Relaxed surfaces of PdSe2O6 (P21/c)

Miller indices refer to the conventional cell with roughly a = 5.2 Å, b = 6.7 Å, c = 8.9 Å, beta = 124.3°. A slab's termination, or an adsorbate's site, needn't be the most stable one. Unless it was free, the lattice is the bulk crystal's, which may come from another functional.

A (011) slab with H added as an adsorbate (1 H, 24 O, 4 Pd and 8 Se atoms, net moment 1 μB), relaxed in r2SCAN+rVV10 with the first 25 atoms held:
37
Lattice="5.1591 0 0 -0.1625 9.8876 0 0 0 25.7703" pbc="T T F"
O 4.729 7.861 6.135
Se -0.142 9.066 7.158
O 1.424 8.51 7.761
O 2.878 1.133 8.266
O 3.499 3.642 8.316
O 1.027 2.911 8.375
O 4.099 8.489 8.64
Se 2.5 2.522 9.193
Pd -0.042 4.345 9.191
Se 2.561 6.25 9.201
Pd 2.422 9.313 9.256
O 4.08 5.88 9.928
O 0.943 0.268 10.025
O 1.604 5.077 10.064
O 2.177 7.582 10.22
O 3.654 0.145 10.814
O 4.805 3.388 10.844
Se 4.923 9.122 10.949
Se 0.236 4.219 12.321
O 0.517 0.065 12.426
O 1.668 3.308 12.456
O 2.982 5.759 13.05
O 4.379 3.185 13.245
O 3.556 8.264 13.206
O 1.079 7.461 13.342
Pd 2.729 3.983 14.013
Se 2.591 7.119 14.039
Se 2.813 0.808 14.12
Pd 0.022 8.939 14.178
O 1.077 4.717 14.866
O 4.264 0.517 14.983
O 2.415 2.279 14.988
O 1.655 9.653 15.069
O 3.812 4.595 15.602
Se 0.061 3.638 15.765
H 0.749 5.117 17.317
O 0.511 4.177 17.375

A (011) slab (24 O, 4 Pd and 8 Se atoms), relaxed in r2SCAN+rVV10 with the first 25 atoms held:
36
Lattice="5.1591 0 0 -0.1625 9.8876 0 0 0 25.7703" pbc="T T F"
O 4.729 7.861 6.135
Se -0.142 9.066 7.158
O 1.424 8.51 7.761
O 2.878 1.133 8.266
O 3.499 3.642 8.316
O 1.027 2.911 8.375
O 4.099 8.489 8.64
Se 2.5 2.522 9.193
Pd -0.042 4.345 9.191
Se 2.561 6.25 9.201
Pd 2.422 9.313 9.256
O 4.08 5.88 9.928
O 0.943 0.268 10.025
O 1.604 5.077 10.064
O 2.177 7.582 10.22
O 3.654 0.145 10.814
O 4.805 3.388 10.844
Se 4.923 9.122 10.949
Se 0.236 4.219 12.321
O 0.517 0.065 12.426
O 1.668 3.308 12.456
O 2.982 5.759 13.05
O 4.379 3.185 13.245
O 3.556 8.264 13.206
O 1.079 7.461 13.342
Pd 2.737 4.028 14.015
Se 2.821 0.931 14.078
Se 2.598 7.091 14.069
Pd 0.042 8.995 14.079
O 1.058 4.851 14.627
O 4.294 0.542 14.896
O 2.444 2.32 15.007
O 1.661 9.698 14.955
O 3.733 4.832 15.511
Se 0.143 4.286 16.114
O 0.429 5.502 17.123

A (011) slab (24 O, 4 Pd and 8 Se atoms), relaxed in HSE06+D4 with the first 25 atoms held:
36
Lattice="5.1591 0 0 -0.1625 9.8876 0 0 0 25.7703" pbc="T T F"
O 4.729 7.861 6.135
Se -0.142 9.066 7.158
O 1.424 8.51 7.761
O 2.878 1.133 8.266
O 3.499 3.642 8.316
O 1.027 2.911 8.375
O 4.099 8.489 8.64
Se 2.5 2.522 9.193
Pd -0.042 4.345 9.191
Se 2.561 6.25 9.201
Pd 2.422 9.313 9.256
O 4.08 5.88 9.928
O 0.943 0.268 10.025
O 1.604 5.077 10.064
O 2.177 7.582 10.22
O 3.654 0.145 10.814
O 4.805 3.388 10.844
Se 4.923 9.122 10.949
Se 0.236 4.219 12.321
O 0.517 0.065 12.426
O 1.668 3.308 12.456
O 2.982 5.759 13.05
O 4.379 3.185 13.245
O 3.556 8.264 13.206
O 1.079 7.461 13.342
Se 2.822 0.935 14.026
Pd 2.742 4.026 13.986
Se 2.594 7.088 14.047
Pd 0.041 9 14.04
O 1.062 4.839 14.563
O 4.282 0.521 14.836
O 2.462 2.319 14.944
O 1.642 9.725 14.888
O 3.732 4.837 15.456
Se 0.159 4.421 16.078
O 0.423 5.733 16.951

A (011) slab with H added as an adsorbate (1 H, 24 O, 4 Pd and 8 Se atoms, net moment 1 μB), relaxed in HSE06+D4 with the first 25 atoms held:
37
Lattice="5.1591 0 0 -0.1625 9.8876 0 0 0 25.7703" pbc="T T F"
O 4.729 7.861 6.135
Se -0.142 9.066 7.158
O 1.424 8.51 7.761
O 2.878 1.133 8.266
O 3.499 3.642 8.316
O 1.027 2.911 8.375
O 4.099 8.489 8.64
Se 2.5 2.522 9.193
Pd -0.042 4.345 9.191
Se 2.561 6.25 9.201
Pd 2.422 9.313 9.256
O 4.08 5.88 9.928
O 0.943 0.268 10.025
O 1.604 5.077 10.064
O 2.177 7.582 10.22
O 3.654 0.145 10.814
O 4.805 3.388 10.844
Se 4.923 9.122 10.949
Se 0.236 4.219 12.321
O 0.517 0.065 12.426
O 1.668 3.308 12.456
O 2.982 5.759 13.05
O 4.379 3.185 13.245
O 3.556 8.264 13.206
O 1.079 7.461 13.342
Pd 2.733 3.972 13.986
Se 2.585 7.128 14.014
Se 2.807 0.779 14.112
Pd 0.013 8.928 14.182
O 1.086 4.674 14.81
O 2.419 2.28 14.936
O 4.242 0.497 14.972
O 1.637 9.664 15.057
O 3.828 4.555 15.539
Se 0.07 3.602 15.705
O 0.508 4.147 17.298
H 0.696 5.095 17.263
